Relaxed structures from a DFT study of these cases:
- bulk polar (Pca21) Hf0.5Zr0.5O2; ordered alloy, stress-free
- bulk bcc W; stress-free
- a shorted capacitor of polar (Pca21) Hf0.5Zr0.5O2 (001) between W(110) electrodes; 8 cation planes thick, ordered alloy, bcc W strained to fit the film, single domain

They can include metastable forms, forms that only their symmetry keeps from distorting, and reference structures, such as a clean host or a free molecule. Many lattices were held, and may come from another functional. Learned potentials proposed many of the starting structures, and made any amorphous part.

A periodic stack of film and electrode (21 Hf, 96 O, 6 Si, 55 W and 21 Zr atoms), relaxed in r2SCAN+rVV10 with its third lattice vector free:
199
Lattice="5.2453 0 0 0.0046 15.1053 0 1.1791 -7.4645 31.3236" pbc="T T T"
Hf 5.117 10.029 0.047
O 0.785 6.605 0.595
O 3.403 11.006 0.63
O 3.392 0.947 0.659
O 0.775 1.547 0.759
O 3.471 5.985 0.783
O 0.837 11.613 0.807
O 1.42 8.977 1.08
O 4.024 13.612 1.128
O 1.385 14.093 1.146
O 4.017 3.531 1.173
O 1.374 4.032 1.171
O 4.053 8.62 1.177
Zr 2.775 -0.044 2.432
Hf 0.165 7.594 2.419
Zr 2.758 10.022 2.433
Hf 0.171 2.609 2.463
Zr 2.797 4.919 2.491
Hf 0.168 12.712 2.46
O 1.922 6.645 3.137
O 4.547 0.937 3.199
O 1.924 1.633 3.203
O 4.557 5.959 3.23
O 4.531 11.011 3.158
O 1.907 11.693 3.211
O 1.175 8.993 3.649
O 3.864 3.58 3.74
O 1.215 3.976 3.737
O 3.822 8.643 3.684
O 3.843 13.68 3.697
O 1.208 14.062 3.709
Hf 5.073 9.987 4.949
Hf 5.072 -0.079 4.986
Zr 2.453 2.599 5.021
Hf 5.079 4.938 5.012
Zr 2.463 7.629 4.961
Zr 2.458 12.684 4.993
O 3.322 0.897 5.704
O 0.69 1.604 5.737
O 3.318 5.924 5.691
O 0.697 6.635 5.699
O 3.329 10.968 5.67
O 0.688 11.675 5.7
O 4.03 -1.449 6.248
O 1.384 -1.055 6.247
O 4.04 8.615 6.221
O 1.396 9.008 6.201
O 4.029 3.577 6.279
O 1.384 3.974 6.278
Zr 2.78 -0.072 7.528
Hf 5.415 2.617 7.544
Zr 2.794 4.955 7.539
Hf 5.413 7.646 7.491
Zr 2.787 9.994 7.491
Hf 5.412 12.684 7.504
O 1.924 1.64 8.239
O 4.557 5.956 8.244
O 1.93 6.675 8.186
O 4.551 10.991 8.215
O 1.93 11.712 8.187
O 4.549 0.925 8.252
O 1.209 9.02 8.743
O 3.851 -1.443 8.782
O 1.203 -1.051 8.777
O 3.861 3.587 8.813
O 1.215 3.988 8.82
O 3.855 8.621 8.754
Hf 5.074 -0.084 10.048
Zr 2.461 7.624 10.021
Hf 5.069 9.97 10.014
Zr 2.454 12.668 10.033
Zr 2.446 2.625 10.085
Hf 5.062 4.946 10.076
O 3.304 5.916 10.75
O 0.686 6.656 10.715
O 3.301 10.943 10.695
O 0.672 11.677 10.73
O 3.31 0.897 10.75
O 0.688 1.609 10.797
O 4.021 -1.45 11.316
O 1.382 -1.066 11.294
O 4.027 8.601 11.294
O 1.381 9.001 11.265
O 4.011 3.573 11.353
O 1.379 3.995 11.367
Hf 5.394 -2.451 12.538
Hf 5.434 7.617 12.541
Zr 2.783 9.947 12.534
Zr 2.756 -0.05 12.567
Hf 5.421 2.653 12.599
Zr 2.815 4.982 12.654
O 4.66 5.873 13.211
O 1.966 6.72 13.23
O 4.525 10.954 13.211
O 1.938 11.706 13.199
O 4.542 0.932 13.3
O 1.904 1.65 13.3
O 3.842 -1.465 13.838
O 1.193 -1.048 13.785
O 3.892 8.593 13.83
O 1.228 9.03 13.8
O 3.865 3.555 13.905
O 1.221 3.962 13.923
Zr 2.439 -2.471 14.999
Hf 5.053 -0.094 15.025
Hf 5.052 9.929 15.043
Zr 2.519 7.63 15.134
Zr 2.449 2.629 15.163
Hf 5.023 4.879 15.212
O 5.677 -3.215 15.452
O 3.348 5.898 15.502
O 3.041 0.627 15.589
O 3.14 10.765 15.691
O 0.621 1.59 15.901
O 0.728 6.622 15.939
O 1.301 -1.11 16.266
O 1.201 9.003 16.301
O 4.114 3.273 16.424
O 1.46 4.095 16.367
O 4.108 8.491 16.379
O 4 -1.466 16.461
Si 5.522 -2.443 16.989
Si 5.49 7.767 17.048
Si 2.8 -0.134 17.167
Si 5.105 2.213 17.333
Si 2.968 10.668 17.422
O 1.875 -3.14 17.472
O 4.574 -3.76 17.635
O 4.125 0.86 17.668
Si 1.746 4.371 17.988
O 4.604 6.806 18.232
O 1.516 7.891 18.371
O 5.612 -1.605 18.503
W 1.48 -0.097 19.546
W 0.867 2.581 19.612
W 2.741 6.545 19.57
W 2.307 9.471 19.626
W 4.601 -4.405 19.719
W 1.821 -2.925 19.674
W 3.755 1.223 19.745
W 5.473 5.311 19.71
W 3.26 3.89 19.824
W 5.158 8.109 19.777
W 4.099 -1.591 19.864
W 6.058 -4.969 21.88
W 3.178 -3.619 21.89
W 5.583 -2.225 21.891
W 2.695 -0.852 21.907
W 5.123 0.529 21.884
W 2.272 1.868 21.926
W 4.685 3.254 21.931
W 1.789 4.617 21.886
W 4.156 6.025 21.91
W 1.289 7.38 21.856
W 3.641 8.733 21.891
W 2.248 -5.675 24.082
W 4.635 -4.291 24.077
W 1.776 -2.917 24.097
W 4.153 -1.544 24.116
W 1.298 -0.182 24.117
W 3.696 1.19 24.104
W 6.096 2.576 24.111
W 3.219 3.949 24.119
W 5.601 5.332 24.115
W 2.736 6.674 24.102
W 5.125 8.075 24.1
W 6.073 -4.982 26.281
W 3.202 -3.617 26.276
W 5.572 -2.232 26.318
W 2.73 -0.851 26.328
W 2.257 1.86 26.315
W 4.639 3.241 26.313
W 4.162 6.014 26.339
W 1.287 7.378 26.347
W 3.664 8.737 26.286
W 5.119 0.481 26.35
W 1.791 4.665 26.354
W 4.592 -4.399 28.368
W 1.843 -2.889 28.378
W 6.142 2.591 28.441
W 3.309 3.896 28.383
W 5.079 8.14 28.44
W 2.167 -5.682 28.548
W 3.646 1.062 28.541
W 2.727 6.789 28.547
W 4.173 -1.644 28.573
W 1.21 -0.316 28.583
W 5.6 5.217 28.604
O 2.558 2.524 29.804
O 5.386 1.263 29.902
O 4.541 6.749 29.92
O 1.863 -4.112 30.071
O 4.476 -3.224 30.094
O 1.761 5.919 30.158
Zr 3.591 -4.856 31.239
Hf 6.226 -2.551 31.233
Zr 3.615 5.201 31.224
Zr 3.732 0.069 31.302
Hf 6.253 7.59 31.271

A periodic stack of film and electrode (21 Hf, 96 O, 6 Si, 55 W and 21 Zr atoms), relaxed in r2SCAN+rVV10 with its third lattice vector free:
199
Lattice="5.2453 0 0 0.0046 15.1053 0 0.8588 7.3936 31.506" pbc="T T T"
Si 4.852 5.357 0.101
Si 4.561 10.384 0.15
Si 2.213 7.2 0.408
O 3.18 1.138 0.679
O 0.562 1.303 0.746
O 0.615 11.298 0.711
O 3.186 11.163 0.755
O 0.97 6.155 0.852
O 3.559 6.391 0.883
O 1.821 13.408 1.076
O 4.464 14.171 1.083
O 1.864 3.348 1.157
O 4.479 4.206 1.278
O 1.831 8.483 1.282
O 4.477 9.19 1.34
Hf 0.173 2.626 2.425
Hf 0.151 12.722 2.394
Zr 2.77 14.98 2.386
Zr 2.789 4.88 2.45
Hf 0.136 7.666 2.534
Zr 2.791 9.976 2.563
O 4.423 0.99 3.197
O 1.8 1.506 3.222
O 1.793 11.621 3.212
O 4.463 6.03 3.314
O 1.848 6.577 3.259
O 4.445 11.103 3.281
O 1.185 3.967 3.642
O 3.812 13.647 3.59
O 1.166 14.045 3.585
O 3.82 3.56 3.658
O 3.83 8.603 3.727
O 1.166 9.005 3.712
Hf 5.062 15.038 4.923
Zr 2.437 2.539 4.968
Hf 5.069 4.941 4.993
Zr 2.445 7.564 5.029
Hf 5.064 9.997 5.022
Zr 2.453 12.625 4.954
O 0.674 1.574 5.704
O 3.323 5.901 5.734
O 3.298 10.941 5.699
O 0.699 11.653 5.72
O 3.32 15.974 5.673
O 0.687 6.602 5.754
O 4.027 3.547 6.215
O 1.389 3.939 6.207
O 1.383 8.982 6.248
O 4.044 13.628 6.169
O 1.396 14.023 6.167
O 4.031 8.598 6.256
Hf 5.398 2.591 7.505
Zr 2.773 4.927 7.534
Hf 5.403 7.629 7.545
Zr 2.777 9.964 7.545
Hf 5.403 12.668 7.494
Zr 2.778 15.001 7.492
O 4.547 5.922 8.227
O 1.923 6.656 8.212
O 4.553 10.96 8.209
O 1.919 11.695 8.18
O 4.545 15.992 8.195
O 1.925 16.722 8.168
O 3.847 13.625 8.737
O 1.204 14.039 8.737
O 3.849 3.553 8.764
O 1.198 3.962 8.76
O 3.853 8.591 8.795
O 1.21 9.003 8.799
Zr 2.437 2.575 10.033
Hf 5.06 4.928 10.043
Zr 2.439 12.643 10.031
Hf 5.059 14.989 10.015
Zr 2.436 7.619 10.078
Hf 5.055 9.954 10.06
O 3.284 5.879 10.696
O 0.657 6.644 10.735
O 3.281 10.911 10.695
O 0.656 11.679 10.699
O 3.292 15.951 10.682
O 0.658 16.705 10.695
O 4.001 3.546 11.295
O 1.364 3.959 11.286
O 4.004 8.577 11.331
O 1.354 9.005 11.343
O 4.009 13.613 11.278
O 1.361 14.032 11.277
Hf 5.406 12.65 12.544
Zr 2.784 14.989 12.547
Hf 5.405 17.693 12.533
Zr 2.779 4.94 12.568
Hf 5.417 7.631 12.594
Zr 2.795 9.973 12.599
O 4.593 5.87 13.188
O 1.964 6.699 13.192
O 4.6 10.903 13.194
O 1.959 11.737 13.154
O 4.565 15.97 13.202
O 1.931 16.733 13.17
O 3.87 3.526 13.836
O 1.223 3.957 13.809
O 3.863 13.601 13.811
O 1.212 14.047 13.819
O 3.893 8.562 13.869
O 1.248 9.022 13.908
Hf 5.051 4.884 15.045
Zr 2.44 7.637 15.123
Hf 5.05 9.963 15.111
Zr 2.401 12.691 15.07
Hf 5.03 14.987 15.06
Zr 2.433 17.627 15.052
O 3.299 5.864 15.61
O 0.646 6.658 15.638
O 3.244 10.913 15.571
O 0.642 11.71 15.619
O 3.232 15.884 15.632
O 0.622 16.697 15.727
O 1.336 3.863 16.335
O 3.935 8.661 16.413
O 3.972 13.578 16.372
O 1.266 14.095 16.396
O 3.941 18.679 16.417
O 1.295 8.942 16.556
Hf 5.256 7.492 17.521
Zr 2.752 10.13 17.549
Zr 2.689 4.926 17.565
Hf 5.416 12.68 17.565
Hf 5.366 17.709 17.552
Zr 2.827 14.817 17.652
O 4.742 10.801 17.925
O 2.121 12.056 17.888
O 0.752 5.656 17.998
O 3.333 6.805 18.027
O 4.107 16.275 18.091
O 1.469 16.338 18.482
W 0.722 5.35 19.999
W 3.2 6.79 20.043
W 4.896 10.789 19.985
W 2.128 12.278 19.982
W 1.332 17.751 20.132
W 4.452 13.609 20.167
W 1.538 14.966 20.161
W 4.062 16.363 20.154
W 3.65 19.099 20.174
W 5.503 8.149 20.308
W 2.599 9.487 20.303
W 4.543 6.052 22.336
W 3.559 11.568 22.329
W 0.692 12.902 22.306
W 3.063 14.289 22.326
W 5.47 15.681 22.324
W 2.616 17.043 22.328
W 5.029 18.435 22.327
W 2.163 19.813 22.306
W 1.677 7.395 22.362
W 4.05 8.816 22.37
W 1.177 10.223 22.36
W 3.111 6.747 24.541
W 2.141 12.239 24.537
W 4.522 13.613 24.535
W 1.652 14.981 24.535
W 4.037 16.364 24.535
W 1.185 17.749 24.513
W 3.572 19.119 24.521
W 0.717 20.478 24.542
W 5.488 8.106 24.556
W 2.618 9.494 24.551
W 5 10.861 24.554
W 1.692 7.429 26.748
W 4.076 8.784 26.749
W 3.041 14.293 26.741
W 5.439 15.702 26.742
W 2.612 17.071 26.724
W 5.003 18.422 26.732
W 2.133 19.799 26.749
W 1.177 10.155 26.77
W 3.578 11.513 26.762
W 5.939 12.892 26.795
W 4.532 21.149 26.785
W 4.472 13.615 28.845
W 2.669 9.357 28.936
W 2.247 12.025 28.935
W 1.625 14.977 28.872
W 3.956 16.356 28.864
W 1.165 17.759 28.876
W 5.961 20.538 28.907
W 3.071 21.811 28.93
W 5.524 8.076 28.986
W 3.487 19.117 29.028
W 5.049 10.783 29.076
O 3.883 12.217 30.211
O 5.35 19.008 30.179
O 5.799 13.941 30.34
O 3.179 14.969 30.344
O 5.472 16.671 30.404
O 1.045 11.545 30.571
Si 5.439 7.734 31.477
Si 2.79 9.515 31.494
Si 2.832 19.546 31.484
